Computed properties of MoNi6In (P4/mmm)

This crystal was modelled from VNi6In (P4/mmm; itself a constructed crystal) by replacing V by Mo.

Method
The geometry is from r2SCAN (our DFT code, 500 eV cutoff) under symmetry constraints. Values from PBEsol (our DFT code) follow a separate relaxation.

Computing times, on virtual CPUs of a shared AMD EPYC server
Method | k-points | One run
r2SCAN (our DFT code) | 10×10×5 | 59 s on 1 CPU
PBEsol (our DFT code) | 10×10×5 | 32 s on 1 CPU
SCAN (VASP) | 10×10×5 | not given
HSE06 (our DFT code) | 8×8×4 | 83 s on 4 CPUs
One run is the wall time to compute the 8-atom cell from scratch, at fixed geometry with those k-points, plus any analysis of its bands, orbitals and charges, which differs between methods.

The properties listed below are for a state with no moment on Ni. The resistivity is only the part that phonons cause in a perfect, ordered crystal, by the Boltzmann equation with harmonic phonons and no thermal expansion. In tests, half of 74 compounds measured 1.1 to 2 times r2SCAN's value, or 1.2 to 2.1 times PBEsol's, in part from their defects. A quarter measured more, carbides often several times as much, and a few about a third less than was computed. The mean over directions is the inverse of the mean conductivity, and is near a polycrystal's value.

Properties
Method | Formation energy (eV/atom) | Volume per atom (Å³) | Resistivity from phonons at 300 K (mean over directions), in μΩ cm | Bulk modulus (GPa)
r2SCAN | −0.044 | 12.07 | 45.6 | n/a
PBEsol | −0.102 | 11.95 | 42.9 | 210

It has no band gap in r2SCAN, and the states at the Fermi level are mainly Ni d and Mo d. It has none in HSE06 either.

Stability
At 0 K, r2SCAN finds no imaginary vibration in a supercell of 256 atoms.

Structure
The crystal is tetragonal, P4/mmm (No. 123), with a = 3.638 Å, c = 7.298 Å. Its sites are Mo 1a (0, 0, 0); Ni 1c (1/2, 1/2, 0), 1d (1/2, 1/2, 1/2), 4i (0, 1/2, 0.236); In 1b (0, 0, 1/2).